Relaxed surfaces of CaPt42Ni5 (C2/m)

Miller indices refer to the conventional cell with roughly a = 9.6 Å, b = 5.6 Å, c = 27.1 Å, beta = 90.0°. A slab's termination, or an adsorbate's site, needn't be the most stable one. Unless it was free, the lattice is the bulk crystal's, which may come from another functional.

A (001) slab (2 Ca, 10 Ni and 84 Pt atoms, net moment 0.9 μB), relaxed in r2SCAN with the first 80 atoms held:
96
Lattice="5.5477 0 0 2.7827 4.7994 0 0 0 67.0862" pbc="T T F"
Pt 0.054 0.031 12.082
Pt 2.816 0.033 12.07
Pt 1.441 2.419 12.07
Pt 4.208 2.424 12.053
Pt 1.436 0.828 14.308
Pt 4.211 0.831 14.314
Pt 2.831 3.227 14.314
Ni 5.602 3.228 14.317
Pt 2.822 1.626 16.549
Pt 5.597 1.621 16.565
Pt 4.21 4.029 16.565
Pt 6.992 4.029 16.563
Ni 0.052 0.03 18.8
Pt 2.826 0.03 18.8
Pt 1.443 2.429 18.8
Pt 4.217 2.429 18.8
Pt 1.442 0.83 21.038
Pt 4.224 0.83 21.035
Pt 2.837 3.238 21.035
Pt 5.612 3.233 21.051
Ni 2.832 1.631 23.283
Pt 5.603 1.632 23.286
Pt 4.223 4.028 23.286
Pt 6.997 4.031 23.292
Pt 0.05 0.029 25.518
Pt 2.836 0.027 25.531
Pt 1.446 2.44 25.531
Pt 4.226 2.435 25.547
Pt 1.453 0.837 27.707
Pt 4.224 0.834 27.793
Pt 2.84 3.236 27.793
Ni 5.623 3.24 27.854
Pt 2.854 1.644 30.045
Pt 5.659 1.658 29.992
Pt 4.273 4.064 29.992
Pt 7.031 4.05 30.09
Pt 0.103 0.06 32.392
Pt 2.877 0.06 32.392
Pt 1.495 2.459 32.392
Ca 4.269 2.459 32.392
Pt 1.507 0.868 34.694
Pt 5.683 3.274 34.739
Pt 4.265 0.855 34.792
Pt 2.879 3.261 34.792
Ni 2.914 1.679 36.931
Pt 5.697 1.683 36.992
Pt 4.313 4.085 36.992
Pt 7.085 4.082 37.077
Pt 4.311 2.484 39.237
Pt 0.157 0.091 39.266
Pt 2.919 0.092 39.254
Pt 1.544 2.479 39.254
Pt 1.54 0.887 41.492
Pt 4.315 0.89 41.498
Pt 2.935 3.286 41.498
Ni 5.706 3.287 41.501
Pt 2.925 1.685 43.733
Pt 5.701 1.681 43.749
Pt 4.314 4.089 43.749
Pt 7.096 4.088 43.747
Ni 0.155 0.089 45.984
Pt 2.929 0.089 45.984
Pt 1.547 2.489 45.984
Pt 4.32 2.489 45.984
Pt 1.545 0.89 48.222
Pt 4.327 0.89 48.219
Pt 2.94 3.297 48.219
Pt 5.716 3.293 48.235
Ni 2.935 1.691 50.468
Pt 5.706 1.692 50.471
Pt 4.326 4.088 50.471
Pt 7.101 4.091 50.476
Pt 0.153 0.088 52.702
Pt 2.939 0.087 52.715
Pt 1.549 2.499 52.715
Pt 4.33 2.495 52.731
Pt 1.556 0.897 54.891
Pt 4.328 0.893 54.977
Pt 2.944 3.296 54.977
Ni 5.727 3.299 55.038
Pt 1.462 0.842 7.609
Pt 4.194 0.841 7.61
Pt 2.831 3.207 7.61
Pt 5.606 3.23 7.57
Ni 2.827 1.628 9.752
Pt 5.603 1.627 9.844
Pt 4.218 4.03 9.844
Pt 6.994 4.029 9.852
Pt 2.963 1.707 57.235
Pt 5.722 1.708 57.18
Pt 4.348 4.093 57.18
Pt 7.117 4.1 57.209
Pt 2.947 0.069 59.447
Pt 1.538 2.514 59.447
Pt 0.154 0.089 59.498
Ca 4.309 2.482 60.365
